Relaxed structures from a DFT study of these cases:
- tricarbonyl(2,3-dimethylbutadiene)ruthenium adsorbed on a full inhibitor layer of ethanol (bound by EtOH → C2H5O* + ½ H2; 6.7 per nm²) on bare TiN(100)
- the reaction Ru(dmbd)(CO)3 → Ru(dmbd)(CO)2* + CO* (Ru(dmbd)(CO)3 = tricarbonyl(2,3-dimethylbutadiene)ruthenium) at a full inhibitor layer of ethanol (bound by EtOH → C2H5O* + ½ H2; 6.7 per nm²) on bare TiN(100)
- the reaction Ru(dmbd)(CO)3 → Ru(CO)3* + dmbd* (Ru(dmbd)(CO)3 = tricarbonyl(2,3-dimethylbutadiene)ruthenium) at a full inhibitor layer of ethanol (bound by EtOH → C2H5O* + ½ H2; 6.7 per nm²) on bare TiN(100)
- the reaction [C2H5O]* + Ru(dmbd)(CO)3 → [C2H5O]Ru(dmbd)(CO)2* + CO (Ru(dmbd)(CO)3 = tricarbonyl(2,3-dimethylbutadiene)ruthenium) at a full inhibitor layer of ethanol (bound by EtOH → C2H5O* + ½ H2; 6.7 per nm²) on bare TiN(100)
- tricarbonyl(2,3-dimethylbutadiene)ruthenium adsorbed on a full inhibitor layer of ethanol (bound by EtOH → C2H5O* + ½ H2; 6.7 per nm²), less one molecule per cell, on bare TiN(100)
- the reaction Ru(dmbd)(CO)3 → Ru(dmbd)(CO)2* + CO* (Ru(dmbd)(CO)3 = tricarbonyl(2,3-dimethylbutadiene)ruthenium) at a full inhibitor layer of ethanol (bound by EtOH → C2H5O* + ½ H2; 6.7 per nm²), less one molecule per cell, on bare TiN(100)
- the reaction Ru(dmbd)(CO)3 → Ru(CO)3* + dmbd* (Ru(dmbd)(CO)3 = tricarbonyl(2,3-dimethylbutadiene)ruthenium) at a full inhibitor layer of ethanol (bound by EtOH → C2H5O* + ½ H2; 6.7 per nm²), less one molecule per cell, on bare TiN(100)
- the reaction [C2H5O]* + Ru(dmbd)(CO)3 → [C2H5O]Ru(dmbd)(CO)2* + CO (Ru(dmbd)(CO)3 = tricarbonyl(2,3-dimethylbutadiene)ruthenium) at a full inhibitor layer of ethanol (bound by EtOH → C2H5O* + ½ H2; 6.7 per nm²), less one molecule per cell, on bare TiN(100)

They can include metastable forms and reference structures, such as a clean host or a free molecule. Learned potentials proposed many of the starting structures, and made any amorphous part.

A slab (C24H60N80O12Ti80), relaxed in r2SCAN+rVV10 with the first 80 atoms held:
256
Lattice="13.3585 0 0 0 13.3585 0 0 0 25" pbc="T T F"
N 0 0 6
N 6.679 0 6
Ti 4.676 0.668 6
Ti 11.355 0.668 6
N 2.672 1.336 6
N 9.351 1.336 6
Ti 0.668 2.004 6
Ti 7.347 2.004 6
N 5.343 2.672 6
N 12.023 2.672 6
Ti 3.34 3.34 6
Ti 10.019 3.34 6
N 1.336 4.008 6
N 8.015 4.008 6
Ti 6.011 4.676 6
Ti 12.691 4.676 6
N 4.008 5.343 6
N 10.687 5.343 6
Ti 2.004 6.011 6
Ti 8.683 6.011 6
N 0 6.679 6
N 6.679 6.679 6
Ti 4.676 7.347 6
Ti 11.355 7.347 6
N 2.672 8.015 6
N 9.351 8.015 6
Ti 0.668 8.683 6
Ti 7.347 8.683 6
N 5.343 9.351 6
N 12.023 9.351 6
Ti 3.34 10.019 6
Ti 10.019 10.019 6
N 1.336 10.687 6
N 8.015 10.687 6
Ti 6.011 11.355 6
Ti 12.691 11.355 6
N 4.008 12.023 6
N 10.687 12.023 6
Ti 2.004 12.691 6
Ti 8.683 12.691 6
Ti 0 0 8.112
Ti 6.679 0 8.112
N 4.676 0.668 8.112
N 11.355 0.668 8.112
Ti 2.672 1.336 8.112
Ti 9.351 1.336 8.112
N 0.668 2.004 8.112
N 7.347 2.004 8.112
Ti 5.343 2.672 8.112
Ti 12.023 2.672 8.112
N 3.34 3.34 8.112
N 10.019 3.34 8.112
Ti 1.336 4.008 8.112
Ti 8.015 4.008 8.112
N 6.011 4.676 8.112
N 12.691 4.676 8.112
Ti 4.008 5.343 8.112
Ti 10.687 5.343 8.112
N 2.004 6.011 8.112
N 8.683 6.011 8.112
Ti 0 6.679 8.112
Ti 6.679 6.679 8.112
N 4.676 7.347 8.112
N 11.355 7.347 8.112
Ti 2.672 8.015 8.112
Ti 9.351 8.015 8.112
N 0.668 8.683 8.112
N 7.347 8.683 8.112
Ti 5.343 9.351 8.112
Ti 12.023 9.351 8.112
N 3.34 10.019 8.112
N 10.019 10.019 8.112
Ti 1.336 10.687 8.112
Ti 8.015 10.687 8.112
N 6.011 11.355 8.112
N 12.691 11.355 8.112
Ti 4.008 12.023 8.112
Ti 10.687 12.023 8.112
N 2.004 12.691 8.112
N 8.683 12.691 8.112
Ti 4.671 0.634 10.219
Ti 11.355 0.69 10.226
N 9.35 1.335 10.242
Ti 0.667 2.005 10.227
Ti 7.351 2.005 10.228
N 5.345 2.671 10.243
Ti 3.34 3.328 10.227
Ti 10.03 3.364 10.225
N 1.333 4.017 10.238
Ti 12.653 4.642 10.217
Ti 6.013 4.711 10.218
Ti 2.042 6.036 10.217
Ti 8.672 5.976 10.221
N 0.002 6.666 10.238
Ti 4.666 7.318 10.22
Ti 11.35 7.362 10.222
N 9.348 8.013 10.241
Ti 0.668 8.68 10.214
Ti 7.351 8.685 10.228
N 5.348 9.35 10.243
Ti 3.345 10.008 10.218
Ti 10.023 10.043 10.222
N 1.333 10.696 10.233
Ti 12.65 11.327 10.211
Ti 6.022 11.389 10.215
Ti 2.047 12.71 10.21
Ti 8.678 12.655 10.223
N 0.005 13.347 10.236
N 6.685 0.006 10.258
N 2.674 1.338 10.257
N 12.023 2.668 10.261
N 8.012 4.001 10.261
N 4.008 5.335 10.265
N 10.683 5.351 10.267
N 6.68 6.686 10.26
N 2.673 8.02 10.255
N 12.019 9.346 10.255
N 8.014 10.681 10.261
N 4.014 12.012 10.266
N 10.685 12.032 10.266
Ti 13.354 0.021 12.205
Ti 9.364 1.342 12.216
Ti 5.338 2.672 12.21
Ti 1.338 3.986 12.211
Ti 13.356 6.694 12.206
Ti 9.353 8.02 12.217
Ti 5.345 9.346 12.211
Ti 1.337 10.677 12.199
N 4.679 0.673 12.299
N 11.371 0.687 12.304
N 0.672 1.999 12.325
N 7.348 2.004 12.297
N 3.335 3.327 12.316
N 10.025 3.328 12.321
N 6.007 4.666 12.307
N 12.701 4.678 12.325
N 1.987 6.009 12.324
N 8.667 6.022 12.292
N 4.667 7.363 12.306
N 11.364 7.361 12.304
N 0.667 8.681 12.294
N 7.347 8.685 12.302
N 3.337 10.005 12.307
N 10.024 10.007 12.317
N 6.019 11.342 12.301
N 12.706 11.356 12.313
N 1.988 12.67 12.302
N 8.681 12.702 12.299
Ti 2.689 1.307 12.545
Ti 3.987 5.348 12.549
Ti 10.692 5.334 12.515
Ti 10.704 12.01 12.521
Ti 6.694 0.006 12.564
Ti 7.991 4.006 12.558
Ti 6.687 6.681 12.558
Ti 2.669 8.03 12.568
Ti 12.029 9.344 12.572
Ti 8 10.689 12.585
Ti 4.013 12 12.578
Ti 12.032 2.686 12.654
O 10.596 5.568 14.337
O 10.686 12.226 14.344
O 6.647 0.136 14.367
O 2.659 1.295 14.373
O 7.986 3.903 14.365
O 3.996 5.223 14.368
O 6.636 6.826 14.365
O 2.528 8.021 14.388
O 12.175 9.423 14.391
O 8.043 10.603 14.382
O 3.948 11.942 14.353
O 12.068 2.757 14.455
H 10.022 7.533 14.512
H 10.177 0.843 14.568
H 4.472 3.34 15.014
H 0.65 7.498 15.032
H 6.154 8.714 14.998
H 12.904 11.249 14.954
H 4.877 0.806 15.135
H 0.899 2.045 15.057
H 1.903 6.234 15.139
H 8.872 6.32 15.131
C 9.938 6.567 15.059
H 0.691 9.888 15.079
C 10.088 13.236 15.105
H 6.213 1.971 15.153
H 8.332 2.079 15.219
H 2.288 3.137 15.151
H 9.703 3.195 15.181
H 5.724 4.579 15.247
H 12.657 5.313 15.187
H 4.887 7.481 15.186
H 9.811 10.045 15.236
C 12.998 10.19 15.233
H 9.018 13.018 15.218
C 5.955 0.91 15.309
C 1.967 2.093 15.288
C 8.623 3.132 15.345
C 4.643 4.394 15.296
C 1.711 7.304 15.277
C 5.967 7.66 15.273
H 8.496 8.858 15.328
H 0.751 4.312 15.358
C 8.733 9.929 15.401
H 2.376 11.609 15.609
C 3.47 11.736 15.643
C 12.241 3.287 15.744
H 3.876 9.625 15.704
C 13.122 4.519 15.766
H 11.259 3.546 16.155
H 5.221 10.655 16.236
H 3.669 12.636 16.236
H 11.84 0.249 16.295
H 11.598 7.102 16.325
C 4.137 10.524 16.262
C 10.779 0.036 16.444
H 12.66 2.5 16.385
C 10.561 6.781 16.424
C 6.319 0.496 16.721
C 2.215 1.664 16.72
C 8.254 3.61 16.736
C 4.113 4.632 16.698
C 6.441 7.411 16.693
C 1.983 7.699 16.715
C 12.611 10.014 16.687
H 3.04 4.438 16.751
H 13.249 4.865 16.796
H 7.494 7.669 16.812
H 11.569 10.305 16.83
C 8.337 10.448 16.769
H 8.522 11.52 16.842
H 1.848 0.65 16.886
H 7.387 0.634 16.906
H 7.185 3.484 16.918
H 8.496 4.668 16.85
H 1.772 8.755 16.88
H 6.079 12.802 16.88
H 10.336 0.862 17.008
H 3.281 1.69 16.954
H 4.284 5.664 17
H 10.532 5.859 17.009
H 6.323 6.358 16.95
H 3.03 7.518 16.963
H 10.016 7.555 16.972
H 12.727 8.977 17.004
H 7.278 10.271 16.962
H 10.691 12.483 17.037
H 3.821 10.397 17.301
H 13.238 10.642 17.325
H 5.765 1.095 17.449
H 1.698 2.336 17.41
H 4.617 3.977 17.413
H 1.36 7.109 17.392
H 5.86 8.011 17.397
H 8.799 3.041 17.494
H 8.914 9.941 17.547

A slab (C33H70N80O15RuTi80), relaxed in r2SCAN+rVV10 with the first 80 atoms held:
279
Lattice="13.3585 0 0 0 13.3585 0 0 0 32.5" pbc="T T F"
N 0 0 6
N 6.679 0 6
Ti 4.676 0.668 6
Ti 11.355 0.668 6
N 2.672 1.336 6
N 9.351 1.336 6
Ti 0.668 2.004 6
Ti 7.347 2.004 6
N 5.343 2.672 6
N 12.023 2.672 6
Ti 3.34 3.34 6
Ti 10.019 3.34 6
N 1.336 4.008 6
N 8.015 4.008 6
Ti 6.011 4.676 6
Ti 12.691 4.676 6
N 4.008 5.343 6
N 10.687 5.343 6
Ti 2.004 6.011 6
Ti 8.683 6.011 6
N 0 6.679 6
N 6.679 6.679 6
Ti 4.676 7.347 6
Ti 11.355 7.347 6
N 2.672 8.015 6
N 9.351 8.015 6
Ti 0.668 8.683 6
Ti 7.347 8.683 6
N 5.343 9.351 6
N 12.023 9.351 6
Ti 3.34 10.019 6
Ti 10.019 10.019 6
N 1.336 10.687 6
N 8.015 10.687 6
Ti 6.011 11.355 6
Ti 12.691 11.355 6
N 4.008 12.023 6
N 10.687 12.023 6
Ti 2.004 12.691 6
Ti 8.683 12.691 6
Ti 0 0 8.112
Ti 6.679 0 8.112
N 4.676 0.668 8.112
N 11.355 0.668 8.112
Ti 2.672 1.336 8.112
Ti 9.351 1.336 8.112
N 0.668 2.004 8.112
N 7.347 2.004 8.112
Ti 5.343 2.672 8.112
Ti 12.023 2.672 8.112
N 3.34 3.34 8.112
N 10.019 3.34 8.112
Ti 1.336 4.008 8.112
Ti 8.015 4.008 8.112
N 6.011 4.676 8.112
N 12.691 4.676 8.112
Ti 4.008 5.343 8.112
Ti 10.687 5.343 8.112
N 2.004 6.011 8.112
N 8.683 6.011 8.112
Ti 0 6.679 8.112
Ti 6.679 6.679 8.112
N 4.676 7.347 8.112
N 11.355 7.347 8.112
Ti 2.672 8.015 8.112
Ti 9.351 8.015 8.112
N 0.668 8.683 8.112
N 7.347 8.683 8.112
Ti 5.343 9.351 8.112
Ti 12.023 9.351 8.112
N 3.34 10.019 8.112
N 10.019 10.019 8.112
Ti 1.336 10.687 8.112
Ti 8.015 10.687 8.112
N 6.011 11.355 8.112
N 12.691 11.355 8.112
Ti 4.008 12.023 8.112
Ti 10.687 12.023 8.112
N 2.004 12.691 8.112
N 8.683 12.691 8.112
Ti 4.673 0.633 10.217
Ti 11.368 0.677 10.241
N 9.354 1.335 10.244
Ti 0.664 1.99 10.236
Ti 7.348 2.004 10.225
N 5.345 2.67 10.242
Ti 3.34 3.328 10.226
Ti 10.029 3.367 10.223
N 1.332 4.015 10.239
Ti 12.652 4.648 10.216
Ti 6.014 4.71 10.219
Ti 2.042 6.04 10.214
Ti 8.676 5.974 10.218
N 0.002 6.668 10.237
Ti 4.664 7.317 10.217
Ti 11.35 7.357 10.224
N 9.349 8.015 10.241
Ti 0.66 8.685 10.219
Ti 7.349 8.685 10.219
N 5.346 9.351 10.238
Ti 3.341 10.01 10.216
Ti 10.033 10.047 10.222
N 1.331 10.696 10.236
Ti 12.653 11.34 10.233
Ti 6.025 11.39 10.211
Ti 2.031 12.715 10.226
Ti 8.682 12.654 10.223
N 0.005 13.345 10.224
N 6.687 0.006 10.257
N 2.676 1.338 10.26
N 12.023 2.667 10.268
N 8.012 4.001 10.263
N 4.008 5.335 10.264
N 10.682 5.351 10.267
N 6.68 6.686 10.259
N 2.671 8.022 10.254
N 12.019 9.348 10.255
N 8.017 10.681 10.262
N 4.011 12.013 10.257
N 10.686 12.032 10.275
Ti 13.353 0.026 12.247
Ti 9.363 1.345 12.211
Ti 5.341 2.669 12.208
Ti 1.342 3.988 12.209
Ti 13.354 6.694 12.207
Ti 9.353 8.024 12.21
Ti 5.34 9.349 12.204
Ti 1.336 10.674 12.204
N 4.688 0.668 12.303
N 11.356 0.685 12.314
N 0.68 2.011 12.321
N 7.348 2 12.301
N 3.339 3.329 12.313
N 10.022 3.329 12.316
N 6.008 4.668 12.303
N 12.7 4.687 12.319
N 1.988 6.011 12.326
N 8.671 6.024 12.299
N 4.668 7.365 12.295
N 11.356 7.356 12.306
N 0.661 8.683 12.304
N 7.346 8.684 12.282
N 3.335 10.007 12.301
N 10.024 10.009 12.318
N 6.012 11.345 12.276
N 12.699 11.342 12.327
N 2.005 12.672 12.303
N 8.686 12.7 12.301
Ti 3.99 5.348 12.545
Ti 10.684 5.345 12.548
Ti 6.688 6.686 12.541
Ti 4.024 12.005 12.548
Ti 2.693 1.313 12.551
Ti 12.034 2.698 12.611
Ti 7.994 4.006 12.559
Ti 2.673 8.031 12.565
Ti 12.023 9.346 12.613
Ti 7.998 10.671 12.58
Ti 10.689 12.015 12.558
Ti 6.699 13.355 12.561
O 7.912 10.638 14.343
O 3.963 11.872 14.347
O 6.673 0.093 14.377
O 2.706 1.332 14.378
O 12.093 2.764 14.416
O 7.967 3.918 14.36
O 4.008 5.245 14.362
O 10.591 5.519 14.363
O 6.631 6.868 14.353
O 2.569 8.042 14.381
O 12.077 9.332 14.416
O 10.651 12.241 14.403
O 0.046 13.292 14.476
H 10.697 0.895 14.798
H 9.09 0.116 14.883
H 10.312 7.47 14.916
H 6.069 8.775 14.852
H 8.873 6.413 15.027
H 2.447 10.64 14.966
H 6.09 1.916 15.09
H 2.538 3.224 15.124
H 4.664 3.474 15.148
H 0.75 7.427 15.09
H 4.85 7.511 15.121
C 10.162 13.344 15.113
H 4.881 0.621 15.199
H 0.786 4.321 15.234
H 12.683 5.323 15.212
H 2.083 6.258 15.232
C 9.958 6.461 15.195
C 5.922 7.733 15.199
C 5.946 0.845 15.313
H 1.113 2.203 15.284
H 8.386 2.157 15.303
H 5.777 4.842 15.287
C 1.824 7.318 15.324
C 2.205 2.201 15.35
C 4.722 4.557 15.351
H 0.39 9.957 15.416
C 3.126 11.413 15.366
C 8.5 3.241 15.456
H 9.574 3.455 15.501
C 12.661 9.872 15.571
C 0.163 13.29 15.603
C 12.304 3.269 15.699
C 13.186 4.504 15.721
C 7.892 10.734 15.729
H 12.266 10.886 15.719
H 2.514 12.252 15.724
H 9.994 10.42 15.945
H 9.04 8.941 15.968
H 7.925 11.794 15.998
H 11.335 3.52 16.148
H 4.5 9.961 16.144
H 6.939 10.339 16.103
H 12.743 2.468 16.314
C 9.066 9.978 16.306
C 3.94 10.827 16.501
C 6.4 7.607 16.634
H 12.738 7.995 16.624
C 10.283 13.22 16.636
C 6.404 0.557 16.731
C 2.635 1.805 16.75
H 6.77 3.332 16.747
C 7.808 3.662 16.739
C 4.157 4.849 16.729
C 10.27 6.218 16.662
C 2.105 7.81 16.729
H 7.449 7.886 16.726
H 3.104 4.567 16.79
H 7.821 4.749 16.832
H 0.03 4.799 16.756
C 12.373 9.009 16.783
H 7.466 0.781 16.858
H 3.716 1.889 16.865
H 11.335 6.317 16.865
H 3.177 7.774 16.929
H 1.772 8.839 16.866
H 4.643 11.571 16.876
H 11.351 13.058 16.905
H 2.343 0.776 16.968
H 9.953 5.219 16.964
H 4.232 5.911 16.955
H 6.292 6.579 16.978
H 11.304 8.959 16.978
H 9.681 12.4 17.019
H 6.245 12.866 16.977
H 9.939 0.795 17.084
H 9.74 6.942 17.285
H 5.813 8.253 17.292
H 3.294 10.516 17.32
H 5.842 1.163 17.446
H 9.047 9.989 17.397
H 2.16 2.456 17.489
H 4.704 4.295 17.496
H 1.596 7.182 17.464
H 8.308 3.231 17.608
H 12.866 9.415 17.667
O 1.14 11.523 18.243
H 10.659 2.758 18.28
H 12.889 2.076 18.387
C 0.098 11.975 18.444
Ru 11.861 12.757 19.05
C 12.72 1.435 19.245
H 9.382 1.922 19.185
C 10.365 2.387 19.263
C 10.933 11.151 19.322
O 10.396 10.165 19.589
C 11.407 1.459 19.813
H 0.232 1.313 19.879
H 10.264 3.256 19.921
C 11.087 0.484 20.792
H 8.924 0.671 20.813
C 12.176 12.932 21.113
H 13.161 13.336 21.333
C 9.749 0.375 21.46
H 11.921 12.085 21.741
H 9.572 12.71 21.79
H 9.717 1.015 22.348

A slab (C33H70N80O15RuTi80), relaxed in r2SCAN+rVV10 with the first 80 atoms held:
279
Lattice="13.3585 0 0 0 13.3585 0 0 0 32.5" pbc="T T F"
N 0 0 6
N 6.679 0 6
Ti 4.676 0.668 6
Ti 11.355 0.668 6
N 2.672 1.336 6
N 9.351 1.336 6
Ti 0.668 2.004 6
Ti 7.347 2.004 6
N 5.343 2.672 6
N 12.023 2.672 6
Ti 3.34 3.34 6
Ti 10.019 3.34 6
N 1.336 4.008 6
N 8.015 4.008 6
Ti 6.011 4.676 6
Ti 12.691 4.676 6
N 4.008 5.343 6
N 10.687 5.343 6
Ti 2.004 6.011 6
Ti 8.683 6.011 6
N 0 6.679 6
N 6.679 6.679 6
Ti 4.676 7.347 6
Ti 11.355 7.347 6
N 2.672 8.015 6
N 9.351 8.015 6
Ti 0.668 8.683 6
Ti 7.347 8.683 6
N 5.343 9.351 6
N 12.023 9.351 6
Ti 3.34 10.019 6
Ti 10.019 10.019 6
N 1.336 10.687 6
N 8.015 10.687 6
Ti 6.011 11.355 6
Ti 12.691 11.355 6
N 4.008 12.023 6
N 10.687 12.023 6
Ti 2.004 12.691 6
Ti 8.683 12.691 6
Ti 0 0 8.112
Ti 6.679 0 8.112
N 4.676 0.668 8.112
N 11.355 0.668 8.112
Ti 2.672 1.336 8.112
Ti 9.351 1.336 8.112
N 0.668 2.004 8.112
N 7.347 2.004 8.112
Ti 5.343 2.672 8.112
Ti 12.023 2.672 8.112
N 3.34 3.34 8.112
N 10.019 3.34 8.112
Ti 1.336 4.008 8.112
Ti 8.015 4.008 8.112
N 6.011 4.676 8.112
N 12.691 4.676 8.112
Ti 4.008 5.343 8.112
Ti 10.687 5.343 8.112
N 2.004 6.011 8.112
N 8.683 6.011 8.112
Ti 0 6.679 8.112
Ti 6.679 6.679 8.112
N 4.676 7.347 8.112
N 11.355 7.347 8.112
Ti 2.672 8.015 8.112
Ti 9.351 8.015 8.112
N 0.668 8.683 8.112
N 7.347 8.683 8.112
Ti 5.343 9.351 8.112
Ti 12.023 9.351 8.112
N 3.34 10.019 8.112
N 10.019 10.019 8.112
Ti 1.336 10.687 8.112
Ti 8.015 10.687 8.112
N 6.011 11.355 8.112
N 12.691 11.355 8.112
Ti 4.008 12.023 8.112
Ti 10.687 12.023 8.112
N 2.004 12.691 8.112
N 8.683 12.691 8.112
Ti 4.671 0.63 10.217
N 9.356 1.335 10.244
Ti 7.345 2.005 10.223
N 5.343 2.67 10.242
Ti 3.339 3.328 10.226
Ti 10.029 3.366 10.223
N 1.332 4.012 10.238
Ti 12.654 4.646 10.216
Ti 6.014 4.711 10.219
Ti 2.042 6.043 10.212
Ti 8.675 5.975 10.219
N 0.002 6.669 10.237
Ti 4.664 7.317 10.217
Ti 11.349 7.355 10.223
N 9.349 8.016 10.241
Ti 0.658 8.688 10.219
Ti 7.349 8.685 10.219
N 5.345 9.351 10.238
Ti 3.342 10.014 10.217
Ti 10.037 10.047 10.222
N 1.331 10.697 10.242
Ti 6.027 11.389 10.212
Ti 2.014 12.718 10.24
Ti 8.682 12.655 10.223
N 0.005 13.344 10.205
N 6.687 0.006 10.257
Ti 11.382 0.672 10.256
N 2.674 1.337 10.262
Ti 0.66 1.976 10.252
N 12.023 2.666 10.271
N 8.012 4.001 10.263
N 4.008 5.335 10.264
N 10.682 5.349 10.266
N 6.68 6.686 10.259
N 2.671 8.023 10.254
N 12.02 9.35 10.251
N 8.019 10.681 10.262
Ti 12.66 11.356 10.25
N 4.01 12.014 10.253
N 10.687 12.032 10.278
Ti 9.364 1.346 12.211
Ti 5.34 2.669 12.208
Ti 1.342 3.987 12.209
Ti 13.354 6.694 12.205
Ti 9.353 8.024 12.21
Ti 5.34 9.35 12.204
Ti 1.339 10.67 12.213
Ti 13.353 0.028 12.293
N 4.688 0.668 12.304
N 11.339 0.691 12.317
N 0.686 2.028 12.325
N 7.347 2.001 12.298
N 3.34 3.33 12.313
N 10.02 3.331 12.316
N 6.007 4.668 12.304
N 12.699 4.688 12.317
N 1.987 6.01 12.323
N 8.67 6.025 12.299
N 4.669 7.363 12.293
N 11.355 7.354 12.305
N 0.662 8.681 12.304
N 7.346 8.684 12.281
N 3.337 10.008 12.304
N 10.024 10.009 12.32
N 6.015 11.344 12.274
N 12.691 11.327 12.329
N 2.021 12.668 12.303
N 8.685 12.699 12.3
Ti 3.99 5.346 12.549
Ti 10.683 5.347 12.548
Ti 6.687 6.688 12.544
Ti 2.696 1.315 12.562
Ti 12.031 2.703 12.622
Ti 7.993 4.005 12.561
Ti 2.673 8.027 12.562
Ti 12.023 9.347 12.617
Ti 7.999 10.671 12.581
Ti 4.022 12.005 12.56
Ti 10.685 12.016 12.567
Ti 6.699 13.355 12.56
O 7.918 10.635 14.344
O 6.676 0.095 14.375
O 2.709 1.332 14.382
O 12.083 2.788 14.423
O 7.97 3.917 14.36
O 4.006 5.241 14.366
O 10.589 5.525 14.363
O 6.623 6.882 14.355
O 2.577 8.034 14.374
O 12.085 9.325 14.419
O 3.966 11.866 14.353
O 10.643 12.249 14.411
C 13.357 13.356 14.441
H 10.672 0.908 14.792
H 6.049 8.792 14.84
H 9.072 0.114 14.882
H 10.323 7.481 14.903
H 8.879 6.431 15.028
H 2.701 10.399 15.004
H 6.109 1.922 15.089
H 0.783 7.431 15.147
H 4.836 7.523 15.109
C 10.145 13.355 15.114
H 4.892 0.633 15.207
H 2.57 3.2 15.186
H 4.677 3.474 15.15
H 0.801 4.338 15.193
H 12.704 5.35 15.189
C 9.964 6.476 15.191
C 5.905 7.75 15.191
C 5.96 0.853 15.315
H 1.11 2.218 15.259
H 8.415 2.179 15.331
H 5.773 4.855 15.299
H 2.127 6.278 15.296
C 2.195 2.184 15.365
C 4.722 4.557 15.357
C 1.861 7.338 15.359
H 0.412 9.969 15.388
C 3.141 11.344 15.36
C 8.511 3.266 15.469
H 9.581 3.5 15.512
C 12.685 9.884 15.56
H 2.33 12.056 15.557
O 0.01 13.352 15.578
C 12.322 3.301 15.699
C 13.211 4.531 15.694
C 7.916 10.73 15.73
H 12.291 10.897 15.699
H 10.019 10.411 15.925
H 9.06 8.935 15.965
H 7.949 11.789 16.001
H 6.968 10.332 16.115
H 11.362 3.56 16.163
H 12.767 2.501 16.307
C 9.094 9.973 16.296
H 4.785 10.438 16.398
C 6.375 7.636 16.63
H 12.779 8.019 16.639
C 3.939 11.09 16.622
C 10.267 13.242 16.636
C 6.426 0.561 16.729
C 7.807 3.696 16.742
H 0.076 4.833 16.722
C 4.148 4.834 16.735
C 10.283 6.242 16.658
C 2.175 7.882 16.739
H 7.427 7.903 16.724
C 2.564 1.718 16.76
H 6.775 3.347 16.752
H 3.104 4.523 16.799
H 7.801 4.784 16.818
H 1.829 8.91 16.85
C 12.415 9.035 16.787
H 2.23 0.691 16.922
H 7.485 0.796 16.854
H 3.643 1.76 16.914
H 11.351 6.33 16.852
H 3.253 7.87 16.907
H 11.342 13.114 16.898
H 9.955 5.251 16.973
H 4.195 5.898 16.962
H 6.252 6.613 16.987
H 11.349 8.987 16.997
H 4.316 12.03 17.027
H 9.687 12.408 17.02
H 6.277 12.868 16.968
H 9.895 0.809 17.079
H 9.767 6.98 17.277
H 5.792 8.297 17.277
H 5.859 1.159 17.448
H 9.085 9.989 17.388
H 3.32 10.616 17.382
H 2.087 2.355 17.511
H 4.712 4.295 17.5
H 1.698 7.273 17.51
H 8.311 3.287 17.619
H 12.918 9.455 17.659
O 1.132 11.63 18.094
H 12.836 2.17 18.342
H 10.591 2.787 18.275
C 0.095 12.07 18.34
Ru 11.866 12.825 19
C 12.698 1.515 19.195
H 9.35 1.945 19.222
C 10.33 2.421 19.269
C 10.964 11.207 19.288
O 10.441 10.217 19.568
H 0.227 1.396 19.806
C 11.399 1.508 19.792
H 10.239 3.295 19.921
C 11.121 0.521 20.772
H 8.956 0.67 20.848
C 12.234 12.987 21.056
H 13.216 0.048 21.257
C 9.802 0.384 21.472
H 12.01 12.129 21.683
H 9.651 12.714 21.8
H 9.782 1.017 22.365
